Relaxed structures: Rh3NiGa2

In Rh3NiGa2, every Rh atom was replaced by Co, Ru or Ir. Each began in the structure of Rh3NiGa2, and the atoms and the lattice relaxed within its symmetry.

Rh3NiGa2 (P-3m1), spin-polarized, relaxed in BEEF-vdW (VASP):
{"group": "P-3m1", "cell": {"a": 4.259, "c": 5.233}, "sites": [["Ga", "2d", "1/3", "2/3", 0.6855], ["Ni", "1a", 0, 0, 0], ["Rh", "1b", 0, 0, 0.5], ["Rh", "2d", "1/3", "2/3", 0.1756]]}

Co3NiGa2 (P-3m1), spin-polarized, relaxed in PBEsol (VASP):
{"group": "P-3m1", "cell": {"a": 3.965, "c": 4.879}, "sites": [["Co", "1b", 0, 0, 0.5], ["Co", "2d", "1/3", "2/3", 0.171], ["Ga", "2d", "1/3", "2/3", 0.6828], ["Ni", "1a", 0, 0, 0]]}

Co3NiGa2 (P-3m1), spin-polarized, relaxed in BEEF-vdW (VASP):
{"group": "P-3m1", "cell": {"a": 4.039, "c": 4.977}, "sites": [["Co", "1b", 0, 0, 0.5], ["Co", "2d", "1/3", "2/3", 0.1687], ["Ga", "2d", "1/3", "2/3", 0.6807], ["Ni", "1a", 0, 0, 0]]}

Ru3NiGa2 (P-3m1), relaxed in PBEsol (VASP):
{"group": "P-3m1", "cell": {"a": 4.172, "c": 5.132}, "sites": [["Ga", "2d", "1/3", "2/3", 0.6684], ["Ni", "1a", 0, 0, 0], ["Ru", "1b", 0, 0, 0.5], ["Ru", "2d", "1/3", "2/3", 0.1573]]}

Ru3NiGa2 (P-3m1), relaxed in BEEF-vdW (VASP):
{"group": "P-3m1", "cell": {"a": 4.239, "c": 5.212}, "sites": [["Ga", "2d", "1/3", "2/3", 0.6699], ["Ni", "1a", 0, 0, 0], ["Ru", "1b", 0, 0, 0.5], ["Ru", "2d", "1/3", "2/3", 0.1589]]}

Ir3NiGa2 (P-3m1), relaxed in PBEsol (VASP):
{"group": "P-3m1", "cell": {"a": 4.218, "c": 5.16}, "sites": [["Ga", "2d", "1/3", "2/3", 0.6847], ["Ir", "1b", 0, 0, 0.5], ["Ir", "2d", "1/3", "2/3", 0.1771], ["Ni", "1a", 0, 0, 0]]}

Ir3NiGa2 (P-3m1), relaxed in BEEF-vdW (VASP):
{"group": "P-3m1", "cell": {"a": 4.28, "c": 5.241}, "sites": [["Ga", "2d", "1/3", "2/3", 0.6869], ["Ir", "1b", 0, 0, 0.5], ["Ir", "2d", "1/3", "2/3", 0.1797], ["Ni", "1a", 0, 0, 0]]}

Co3NiGa2 (P-3m1), held on the lattice of Rh3NiGa2, spin-polarized, relaxed in r2SCAN (VASP):
{"group": "P-3m1", "cell": {"a": 4.208, "c": 5.156}, "sites": [["Co", "1b", 0, 0, 0.5], ["Co", "2d", "1/3", "2/3", 0.1622], ["Ga", "2d", "1/3", "2/3", 0.6807], ["Ni", "1a", 0, 0, 0]]}

Co3NiGa2 (P-3m1), held on the lattice of Rh3NiGa2, spin-polarized, relaxed in PBEsol (VASP):
{"group": "P-3m1", "cell": {"a": 4.186, "c": 5.126}, "sites": [["Co", "1b", 0, 0, 0.5], ["Co", "2d", "1/3", "2/3", 0.1679], ["Ga", "2d", "1/3", "2/3", 0.6848], ["Ni", "1a", 0, 0, 0]]}

Co3NiGa2 (P-3m1), held on the lattice of Rh3NiGa2, spin-polarized, relaxed in BEEF-vdW (VASP):
{"group": "P-3m1", "cell": {"a": 4.259, "c": 5.233}, "sites": [["Co", "1b", 0, 0, 0.5], ["Co", "2d", "1/3", "2/3", 0.1672], ["Ga", "2d", "1/3", "2/3", 0.6838], ["Ni", "1a", 0, 0, 0]]}
